Relaxed structures: Fm-3m SrO(100) on Pnnm RuP2(101)

5 cells of SrO(100) on 2 of RuP2(101), with [031] along [11-1]; the film is strained by +2.3% and +1.9% in the plane and −0.9% along its normal. The learned potential PET-MAD placed the film on the substrate, for up to three pairs of terminations. DFT then relaxed up to 6 Å on each side of the interface, with the rest of the substrate held and the rest of the film rigid, and the same atoms of each slab alone.

The interface (35 O, 72 P, 36 Ru and 35 Sr atoms), relaxed in r2SCAN+rVV10:
178
Lattice="5.8654 5.8914 0 -5.8654 5.8914 0 0 0 51.84" pbc="T T F"
P -1.045 3.719 6.617
P -3.979 5.123 6.612
P 1.887 5.123 6.612
P -1.045 9.611 6.617
Ru 2.664 3.01 7.022
Ru -0.266 5.83 7.02
Ru 5.599 5.83 7.02
Ru 2.664 8.901 7.022
P 0.466 2.193 7.129
P -2.465 6.647 7.127
P 3.4 6.647 7.127
P 0.467 8.085 7.129
P -2.476 3.682 9.021
P 3.39 3.682 9.021
P 0.46 5.158 9.021
P 0.459 11.049 9.021
Ru 1.174 2.941 9.447
Ru -1.756 5.899 9.446
Ru 4.109 5.899 9.446
Ru 1.174 8.832 9.447
P -1.023 2.196 9.821
P -3.952 6.642 9.82
P 1.914 6.642 9.82
P -1.023 8.088 9.821
P 1.951 3.69 11.518
P -0.981 5.147 11.518
P 4.884 5.147 11.518
P 1.951 9.581 11.518
Ru -0.261 2.946 11.926
Ru -3.193 5.891 11.926
Ru 2.672 5.891 11.926
Ru -0.261 8.837 11.926
P 0.46 0.744 12.334
P 0.46 6.636 12.334
P -2.473 8.093 12.334
P 3.392 8.093 12.334
P 0.528 3.69 14.032
P -2.404 5.147 14.032
P 3.461 5.147 14.032
P 0.528 9.581 14.032
Ru -1.684 2.946 14.44
Ru -4.616 5.891 14.44
Ru 1.249 5.891 14.44
Ru -1.684 8.837 14.44
P 1.97 2.202 14.848
P -0.963 6.636 14.848
P 4.902 6.636 14.848
P 1.969 8.093 14.848
P -0.894 3.69 16.546
P -3.827 5.147 16.546
P 2.038 5.147 16.546
P -0.894 9.581 16.546
Ru 2.759 2.946 16.954
Ru -0.174 5.891 16.954
Ru 5.692 5.891 16.954
Ru 2.759 8.837 16.954
P 0.547 2.201 17.362
P -2.386 6.636 17.362
P 3.479 6.636 17.362
P 0.547 8.093 17.362
P -2.317 3.69 19.061
P 3.548 3.69 19.061
P 0.615 5.147 19.061
P 0.615 11.039 19.061
Ru 1.336 2.946 19.468
Ru -1.597 5.891 19.468
Ru 4.269 5.891 19.468
Ru 1.336 8.837 19.468
P -0.876 2.202 19.876
P -3.809 6.636 19.876
P 2.056 6.636 19.876
P -0.876 8.093 19.876
P 2.125 3.69 21.575
P -0.807 5.147 21.575
P 5.058 5.147 21.575
P 2.125 9.581 21.575
Ru -0.087 2.946 21.983
Ru -3.02 5.891 21.983
Ru 2.846 5.891 21.983
Ru -0.087 8.837 21.983
P 0.634 0.744 22.39
P 0.634 6.636 22.39
P -2.299 8.093 22.39
P 3.566 8.093 22.39
P 0.705 3.702 24.073
P 3.636 5.133 24.102
P -2.217 5.152 24.052
P 0.701 9.585 24.084
Ru -1.498 2.952 24.463
Ru -4.428 5.874 24.468
Ru 1.464 5.892 24.525
Ru -1.484 8.845 24.514
P 2.154 2.208 24.874
P 5.064 6.624 24.896
P -0.763 6.65 24.879
P 2.146 8.092 24.906
P -3.834 5.053 26.618
P -0.909 3.703 26.662
P 2.064 5.143 26.815
P -0.861 9.561 26.765
Ru -0.187 5.908 26.921
Ru 5.743 5.943 26.925
Ru 2.762 8.763 26.945
Ru 2.773 2.875 26.95
P 0.605 2.189 27.158
P -2.327 6.569 27.158
P 3.618 6.674 27.719
P 0.571 8.014 27.71
O 0.34 8.101 29.424
O 3.592 6.611 29.454
Sr -3.172 3.485 29.833
Sr 1.311 5.326 29.773
Sr -0.958 10.286 29.779
Sr 0.366 2.04 30.034
Sr -2.177 6.787 30.023
O 2.643 3.207 30.192
O -0.902 4.343 30.246
O -4.46 5.609 30.195
O 1.453 5.658 32.503
Sr 3.75 6.761 32.522
Sr 0.285 7.94 32.533
O 2.576 9.045 32.491
O -0.919 10.297 32.497
O 0.207 2 32.57
Sr 2.634 3.252 32.564
Sr -0.908 4.407 32.574
Sr -4.469 5.564 32.561
O -2.019 6.804 32.559
Sr 0.26 2.048 35.082
O 2.606 3.226 35.082
O -0.913 4.405 35.082
O -4.432 5.583 35.082
Sr 1.433 5.583 35.082
Sr -2.086 6.761 35.082
O 3.779 6.761 35.082
O 0.26 7.94 35.082
Sr 2.606 9.118 35.082
Sr -0.913 10.296 35.082
O 0.26 2.048 37.634
Sr 2.606 3.226 37.634
Sr -0.913 4.405 37.634
Sr -4.432 5.583 37.634
O 1.433 5.583 37.634
O -2.086 6.761 37.634
Sr 3.779 6.761 37.634
Sr 0.26 7.94 37.634
O 2.606 9.118 37.634
O -0.913 10.296 37.634
Sr 0.26 2.048 40.187
O 2.606 3.226 40.187
O -0.913 4.405 40.187
O -4.432 5.583 40.187
Sr 1.433 5.583 40.187
Sr -2.086 6.761 40.187
O 3.779 6.761 40.187
O 0.26 7.94 40.187
Sr 2.606 9.118 40.187
Sr -0.913 10.296 40.187
O 0.257 2.047 42.744
Sr 2.607 3.23 42.741
Sr -0.912 4.408 42.741
Sr -4.431 5.587 42.741
O 1.43 5.582 42.744
O -2.089 6.761 42.744
Sr 3.78 6.765 42.741
Sr 0.261 7.943 42.741
O 2.603 9.117 42.744
O -0.916 10.295 42.744
O 2.607 3.219 45.197
O -0.912 4.397 45.197
O -4.432 5.575 45.197
O 3.78 6.754 45.197
O 0.261 7.932 45.197
Sr 0.258 2.049 45.257
Sr 1.431 5.584 45.257
Sr -2.088 6.763 45.257
Sr 2.604 9.119 45.257
Sr -0.915 10.297 45.257

The strained slab of Fm-3m SrO(100) alone (35 O and 35 Sr atoms), relaxed in r2SCAN+rVV10:
70
Lattice="5.8654 5.8914 0 -5.8654 5.8914 0 0 0 28.8" pbc="T T F"
Sr 0.333 2.052 6.791
Sr -3.186 3.23 6.791
O 2.681 3.225 6.843
O -0.838 4.403 6.843
O -4.356 5.581 6.843
Sr 1.506 5.587 6.791
Sr -2.014 6.764 6.791
O 3.855 6.759 6.843
O 0.335 7.938 6.843
Sr -0.84 10.299 6.791
O 0.334 2.05 9.279
O -3.185 3.228 9.279
Sr 2.68 3.229 9.304
Sr -0.84 4.407 9.304
Sr -4.359 5.586 9.304
O 1.507 5.585 9.279
O -2.012 6.763 9.279
Sr 3.852 6.764 9.304
Sr 0.334 7.942 9.304
O -0.839 10.298 9.279
Sr 0.335 2.05 11.849
Sr -3.185 3.229 11.849
O 2.681 3.229 11.849
O -0.839 4.407 11.849
O -4.358 5.585 11.849
Sr 1.508 5.585 11.849
Sr -2.012 6.764 11.849
O 3.854 6.764 11.849
O 0.334 7.942 11.849
Sr -0.839 10.298 11.849
O 0.335 2.05 14.402
O -3.185 3.229 14.402
Sr 2.681 3.229 14.402
Sr -0.839 4.407 14.402
Sr -4.358 5.585 14.402
O 1.508 5.585 14.402
O -2.012 6.764 14.402
Sr 3.854 6.764 14.402
Sr 0.334 7.942 14.402
O -0.839 10.298 14.402
Sr 0.335 2.05 16.954
Sr -3.185 3.229 16.954
O 2.681 3.229 16.954
O -0.839 4.407 16.954
O -4.358 5.585 16.954
Sr 1.508 5.585 16.954
Sr -2.012 6.764 16.954
O 3.854 6.764 16.954
O 0.334 7.942 16.954
Sr -0.839 10.298 16.954
O 0.332 2.05 19.511
O -3.188 3.228 19.511
Sr 2.682 3.232 19.509
Sr -0.837 4.411 19.509
Sr -4.357 5.589 19.509
O 1.505 5.585 19.511
O -2.014 6.763 19.511
Sr 3.855 6.767 19.509
Sr 0.336 7.945 19.509
O -0.841 10.298 19.511
Sr 0.333 2.052 22.025
Sr -3.187 3.23 22.025
O 2.681 3.221 21.965
O -0.838 4.399 21.965
O -4.357 5.578 21.965
Sr 1.506 5.587 22.025
Sr -2.013 6.765 22.025
O 3.854 6.756 21.965
O 0.335 7.934 21.965
Sr -0.84 10.3 22.025
